Relaxed structures: amorphous Ta71Hf24Al5 oxide

A learned potential made each cell by melting and quenching, and DFT then relaxed it at 0 K.

A cell of the glass, with its volume free (AlHf7O68Ta21), relaxed in r2SCAN+rVV10:
97
Lattice="10.9878 0 0 0 10.9878 0 0 0 10.9878" pbc="T T T"
O 8.855 10.383 0.043
O 2.963 10.383 0.08
Ta 4.72 0.169 0.309
O 2.504 3.845 0.29
O 6.64 0.345 0.375
O 0.036 5.337 0.369
Hf 10.542 0.395 0.526
O 7.144 3.189 0.64
Ta 4.256 3.416 0.579
O 3.947 7.439 0.913
O 7.08 5.72 1.171
O 0.537 2.061 1.309
O 8.82 7.858 1.295
Hf 7.549 9.402 1.26
O 8.978 1.532 1.399
O 5.283 9.707 1.438
O 4.392 1.662 1.541
O 0.211 9.949 1.699
Hf 9.809 6.247 1.864
O 5.082 4.197 2.213
O 8.993 4.417 2.154
Ta 8.123 2.816 2.418
O 0.605 7.162 2.501
O 6.35 7.825 2.487
O 2.788 9.415 2.578
Ta 6.045 5.895 2.768
Ta 4.445 8.406 2.751
Ta 0.976 2.877 2.903
O 2.787 3.063 2.931
Ta 1.045 8.923 2.989
O 7.793 10.271 2.991
O 6.562 2.194 3.305
O 0.404 4.606 3.285
O 4.308 6.578 3.303
Hf 4.668 2.633 3.621
O 9.643 6.539 3.907
O 0.511 1.571 4.165
O 8.971 2.687 4.206
O 7.118 5.682 4.227
O 0.025 9.675 4.402
O 4.591 8.988 4.513
Hf 0.563 6.208 4.62
O 1.922 7.755 4.595
O 4.715 4.25 4.819
Ta 7.953 10.056 4.849
O 3.881 1.4 4.922
O 8.242 8.307 5.209
Al 8.412 6.46 5.25
O 9.283 0.253 5.38
Ta 0.26 0.228 5.548
O 1.89 4.973 5.647
O 2.131 10.425 5.576
O 9.297 4.925 5.9
O 6.593 10.696 5.947
Ta 8.826 3.169 6.013
Hf 3.218 8.529 5.967
Ta 3.665 4.973 6.165
O 10.87 7.133 6.295
Ta 3.176 0.81 6.551
O 1.455 1.71 6.564
O 7.022 3.074 6.609
O 4.029 6.771 6.569
O 7.565 6.543 6.906
O 4.177 10.056 7.001
O 10.031 2.321 7.142
O 4.867 1.409 7.397
O 10.9 10.804 7.381
O 4.041 3.728 7.486
O 1.821 8.639 7.528
Ta 5.92 10.635 7.814
Ta 0.211 7.632 8.083
Ta 5.868 2.962 8.179
O 6.84 9.053 8.229
O 2.362 0.449 8.394
Ta 0.378 1.404 8.47
Ta 7.715 7.339 8.508
O 9.411 8.167 8.469
O 7.019 1.04 8.585
O 5.912 4.836 8.647
O 0.384 5.875 8.65
O 1.031 3.129 9.107
O 7.556 3.285 9.294
O 3.705 8.432 9.314
Ta 2.239 9.728 9.411
O 4.942 10.678 9.484
O 9.844 1.595 9.747
O 2.749 5.869 9.679
O 8.42 5.887 9.676
O 0.874 8.504 9.8
O 0.721 0.088 9.945
O 6.206 7.072 9.876
O 4.928 2.439 10.039
Ta 1.208 4.786 10.042
Ta 4.271 6.9 10.214
Hf 7.924 1.56 10.395
Ta 6.982 4.894 10.358
O 4.976 5.031 10.851

A cell of the glass, with its volume free (AlHf8O70Ta21), relaxed in r2SCAN+rVV10:
100
Lattice="10.9834 0 0 0 10.9834 0 0 0 10.9834" pbc="T T T"
O 0.872 4.556 0.042
Ta 1.839 1.16 0.051
O 10.854 1.597 0.193
O 6.505 5.611 0.201
O 3.666 6.41 0.204
Hf 3.03 4.52 0.269
O 6.76 8.711 0.517
O 0.326 6.99 0.607
Ta 7.421 4.069 0.736
O 8.841 2.617 0.862
O 5.772 0.228 0.989
O 9.075 5.177 0.98
Hf 0.657 8.885 1.115
O 2.453 2.689 1.188
O 5.848 2.798 1.248
O 9.486 8.887 1.165
O 1.451 10.767 1.214
O 4.651 8.216 1.479
Ta 10.816 5.514 1.575
O 4.342 4.816 1.945
Ta 10.19 1.897 2.102
Ta 5.665 9.738 2.089
O 9.539 0.173 2.23
O 1.958 5.172 2.199
O 0.022 3.728 2.435
Hf 3.589 6.678 2.377
O 2.025 8.074 2.393
O 7.133 4.071 2.71
Al 5.28 3.603 2.755
O 7.29 9.823 2.95
Ta 1.895 3.228 3.073
O 0.905 1.632 3.151
O 10.973 9.163 3.231
O 10.525 6.319 3.324
O 3.824 2.677 3.409
O 8.986 2.46 3.477
Ta 9.113 9.77 3.489
O 5.121 6.774 3.74
O 4.666 10.054 3.706
O 8.622 8.05 4.232
Ta 1.384 8.262 4.284
O 2.696 6.82 4.448
Ta 7.699 3.294 4.506
O 5.606 3.852 4.553
O 2.185 3.644 4.905
Ta 9.483 6.532 4.935
O 2.238 9.726 4.906
O 8.204 5.119 5.022
O 9.193 10.856 4.983
O 6.976 1.736 5.194
Ta 3.99 3.101 5.441
O 4.275 1.226 5.515
Ta 4.494 6.725 5.478
O 0.076 7.75 5.595
Ta 4.088 10.276 5.609
O 10.602 5.255 5.916
O 9.166 2.773 6.055
O 0.646 0.998 6.224
O 4.055 8.377 6.196
O 3.969 5.074 6.345
O 6.249 6.817 6.27
O 5.772 10.311 6.451
Ta 9.811 0.516 6.758
O 8.869 7.192 6.887
Hf 6.308 1.158 7.044
O 5.496 3.072 7.066
Ta 9.756 4.144 7.143
O 3.072 2.684 7.288
O 10.093 9.78 7.261
O 2.984 10.789 7.32
O 0.613 3.404 7.422
O 8.192 1.055 7.764
Ta 1.635 1.467 7.781
O 8.05 4.864 7.842
Ta 7.235 6.547 7.822
Hf 10.679 7.889 7.762
O 1.679 8.239 7.848
Hf 4.414 4.271 8.279
O 10.596 1.226 8.447
O 10.909 5.888 8.389
O 5.523 5.912 8.717
Ta 2.717 9.352 8.9
O 5.739 0.927 8.974
Ta 0.816 4.4 9.13
O 2.661 4.991 9.112
O 9.863 3.625 9.179
O 1.702 0.117 9.313
O 7.306 7.777 9.287
O 4.393 8.624 9.342
O 1.688 2.563 9.523
O 9.895 8.384 9.525
Hf 9.145 1.814 9.878
O 7.19 2.822 10.134
O 4.422 3.378 10.123
O 8.492 10.867 10.288
O 1.88 8.876 10.474
Ta 5.416 1.659 10.646
Hf 5.431 7.338 10.566
Ta 8.473 9.051 10.582
O 3.7 0.87 10.724

A cell of the glass, with its volume free (Al2Hf7O72Ta22), relaxed in r2SCAN+rVV10:
103
Lattice="11.1951 0 0 0 11.1951 0 0 0 11.1951" pbc="T T T"
O 4.783 0.895 0.026
O 10.494 3.197 0.299
Al 9.545 4.726 0.345
O 2.202 10.683 0.348
O 10.468 6.159 0.373
O 4.465 4.798 0.513
O 7.141 7.283 0.924
Ta 10.478 1.154 1.055
O 0.78 8.322 1.188
Hf 3.349 0.674 1.448
O 1.793 4.639 1.356
O 3.503 2.659 1.518
O 7.578 10.708 1.565
O 1.192 1.72 1.814
O 8.64 4.751 1.844
O 10.923 10.725 1.883
Ta 5.092 3.993 2.075
O 6.376 2.551 2.16
O 9.099 1.861 2.324
O 4.957 0.128 2.738
Ta 6.772 0.715 2.665
Ta 1.878 3.295 2.664
O 6.049 5.424 2.689
Hf 7.695 6.58 2.669
Ta 0.946 9.434 2.661
O 2.652 10.259 2.92
O 11.04 3.696 3.141
Ta 9.233 3.539 3.309
O 3.702 4.201 3.353
O 9.421 7.443 3.549
O 2.962 1.597 3.788
O 1.058 7.798 3.791
O 6.782 7.989 3.853
O 8.228 5.139 4.275
O 11.008 9.808 4.258
O 7.168 0.437 4.444
Ta 3.576 11.077 4.536
O 1.787 3.705 4.646
Ta 10.661 7.856 4.823
O 5.831 3.585 4.95
O 8.698 2.796 4.955
O 0.242 1.336 5.199
Hf 3.907 3.184 5.161
O 5.07 9.946 5.277
O 4.743 1.227 5.441
Ta 6.344 8.342 5.583
O 2.192 10.599 5.601
Hf 7.469 4.133 5.791
O 4.996 7.148 5.963
Ta 0.892 2.792 6.06
O 10.769 6.487 6.142
Hf 0.091 10.743 6.192
Ta 6.224 0.301 6.295
O 3.579 4.772 6.348
O 10.194 8.992 6.426
O 10.79 4.037 6.518
O 7.739 7.405 6.5
O 2.741 2.339 6.621
O 7.23 9.858 6.691
O 9.616 0.509 6.816
O 7.282 1.693 7.144
Ta 4.355 6.032 7.438
O 8.496 4.754 7.544
O 6.088 4.95 7.485
Ta 10.232 5.502 7.716
O 2.709 7.139 7.662
O 5.198 0.181 7.855
Hf 8.697 8.564 7.887
O 0.956 2.381 8.047
O 0.828 10.825 8.024
Ta 8.675 0.894 8.347
Al 2.796 2.46 8.429
O 4.508 2.815 8.614
O 10.049 7.196 8.738
O 4.987 7.545 8.76
O 9.63 2.383 8.935
O 9.129 10.283 8.892
O 0.081 4.724 9.049
Ta 7.093 4.47 9.168
O 3.667 5.346 9.189
O 3.372 9.635 9.182
O 3.075 0.931 9.257
Ta 3.002 7.799 9.417
O 7.095 0.348 9.516
Ta 5.29 1.31 9.467
O 7.502 8.308 9.467
Ta 1.85 10.711 9.632
Ta 0.121 2.856 9.724
O 1.144 8.781 9.719
O 6.643 2.796 9.85
O 2.116 3.365 10.033
O 8.74 4.742 10.029
O 6.279 5.721 10.159
O 1.694 6.52 10.425
O 0.467 1.1 10.453
Ta 5.933 7.688 10.618
Ta 2.777 4.993 10.829
Ta 11.02 7.742 10.809
Hf 7.929 10.068 10.777
O 9.231 0.553 11.066
O 4.043 7.448 11.066
O 9.616 8.871 11.105
O 5.985 9.496 11.056

A cell of the glass, with its volume free (AlHf8O70Ta21), relaxed in r2SCAN+rVV10:
100
Lattice="10.8939 0 0 0 10.8939 0 0 0 10.8939" pbc="T T T"
O 2.457 7.474 0.147
O 7.735 6.016 0.233
O 5.418 4.553 0.353
O 4.546 1.322 0.73
Ta 8.669 1.299 0.698
O 10.25 2.406 0.701
O 10.307 8.7 0.715
O 1.624 10.697 0.9
Ta 3.93 3.644 0.968
Ta 9.255 6.699 1.098
O 2.204 2.415 1.225
Hf 7.28 4.335 1.151
O 5.104 7.464 1.193
O 2.545 4.869 1.302
O 0.453 6.109 1.422
O 9.356 4.685 1.454
O 7.852 8.118 1.496
O 5.888 10.303 1.628
Hf 0.477 3.849 1.719
O 9.563 0.059 1.804
O 7.395 2.107 1.863
Ta 0.385 10.022 2.122
Ta 6.199 8.519 2.264
O 4.93 3.179 2.527
Hf 5.438 1.197 2.815
O 1.006 8.407 2.79
O 7.077 5.116 2.983
O 9.509 6.949 3.054
O 0.651 2.43 3.26
Ta 0.79 6.584 3.424
O 3.621 0.884 3.484
O 0.067 4.736 3.571
O 5.022 8.882 3.833
O 0.885 10.832 3.803
O 2.459 6.113 3.903
O 6.745 0.093 4.076
O 7.392 8.259 4.07
Ta 2.168 1.703 4.406
Ta 6.363 4.205 4.452
O 8.271 3.171 4.604
O 4.821 5.187 4.583
O 5.948 2.285 4.674
O 2.695 3.418 4.697
O 9.386 1.053 4.81
Hf 10.287 3.2 4.799
Ta 9.111 7.673 4.828
O 9.743 9.404 5.006
O 0.042 7.023 5.111
Ta 7.635 1.352 5.329
Ta 6.09 9.362 5.321
Hf 3.15 5.249 5.634
O 0.587 1.756 5.748
Ta 10.878 10.753 5.827
O 6.956 4.761 6.108
O 2.819 1.024 6.181
O 10.477 4.529 6.224
O 4.843 10.389 6.299
O 8.566 6.825 6.405
O 2.385 6.981 6.358
O 7.464 10.564 6.412
O 6.103 7.948 6.493
O 1.352 9.615 6.519
O 4.591 5.556 7.148
O 7.814 2.108 7.266
O 2.581 4.104 7.335
O 9.905 0.047 7.358
O 4.674 2.479 7.449
Ta 4.115 0.753 7.478
Hf 6.535 6.248 7.451
Hf 10.115 5.745 7.689
Ta 1.716 8.075 7.655
O 10.561 7.801 7.794
Hf 8.134 0.145 8.398
Ta 4.05 4.161 8.423
O 8.214 5.47 8.423
O 5.993 0.426 8.609
Ta 7.872 3.551 8.61
O 6.098 4.193 8.599
O 1.207 6.191 8.625
O 3.33 8.18 8.639
O 9.854 3.782 8.652
O 8.607 9.257 9.125
O 5.757 6.857 9.223
O 0.981 9.374 9.267
O 3.599 0.343 9.351
O 1.117 1.632 9.49
O 9.334 1.347 9.606
Ta 10.277 8.588 9.638
Al 10.65 2.712 9.803
O 3.426 5.544 9.77
O 3.536 2.948 9.994
O 10.234 6.66 10.161
Ta 4.29 7.418 10.198
O 4.997 9.239 10.291
O 7.726 3.048 10.423
Ta 5.492 0.054 10.462
O 0.745 4.13 10.497
Ta 1.517 5.927 10.522
O 7.419 0.174 10.589
Ta 2.403 1.211 10.678
